Crystal record: NaLi3S4 (C222)

NaLi3S4 was modelled from LiO (Cmce; itself a constructed crystal) by replacing O by S, then replacing 25% of the Li by Na in an ordered pattern.

PBEsol: plane-wave DFT (VASP), gave the structure
HSE06: hybrid DFT (VASP), at the PBEsol geometry
MACE-MPA-0: machine-learned potential, relaxed for itself

Computing times, on virtual CPUs of a shared Intel Xeon server
Method | k-points | One run
PBEsol (VASP) | 5×5×4 | not given
r2SCAN (GPAW) | 5×5×4 | 1.7 min on 2 CPUs
DD-r2SCANH (VASP) | 3×3×2 | not given
HSE06 (VASP) | 3×3×3 | not given
MACE-MPA-0 | n/a | under 1 s on 1 CPU
One run is the wall time to compute the 8-atom cell from scratch, at fixed geometry with those k-points, plus any analysis of its bands, orbitals and charges, which differs between methods. One run of DD-r2SCANH (VASP) leaves out the run for its permittivity. Semilocal runs correct the energies, forces and stresses of HSE06 (VASP) for a coarse k-mesh, and a single run's time leaves them out.

The formation energy's elemental references include the S8 molecule. The HSE06 k-mesh is coarse, which can put its gap about 0.05 eV off.

Property | PBEsol | HSE06 | MACE-MPA-0
Band gap (eV) | 1.53 | 2.63 | n/a
Formation energy (eV/atom) | −0.866 | n/a | −0.875
Volume per atom (Å³) | 22.22 | n/a | 23.00
Mean static permittivity | 6.3 | n/a | n/a
Bulk modulus (GPa) | 27 | n/a | 29
Harmonic-mean electron mass (m_e) | 0.704 | 0.644 | n/a

In PBEsol the gap is indirect; the valence edge is mainly S p; the conduction edge is mainly S p and S s. The hybrid DD-r2SCANH in the program VASP disagrees on the band gap, giving 3.51 eV.

At 0 K, PBEsol finds no imaginary vibration at the zone centre, though local-orbital optB88-vdW in the program SIESTA finds it unstable against strain.

The crystal is orthorhombic (C222). Its primitive cell in POSCAR format:
NaLi3S4
1.0
3.2139 0 -4.1085
3.2139 0 4.1085
0 -6.7299 0
Na Li S
1 3 4
Direct
0 0.5 0.75
0.5 0 0.25
0 0.5 0.25
0.5 0 0.75
0.4006 0.6531 0.0136
0.8469 0.0994 0.4864
0.5994 0.3469 0.0136
0.1531 0.9006 0.4864

Na has 4 S at 2.71 Å; Li has 4 S at 2.37 to 2.59 Å.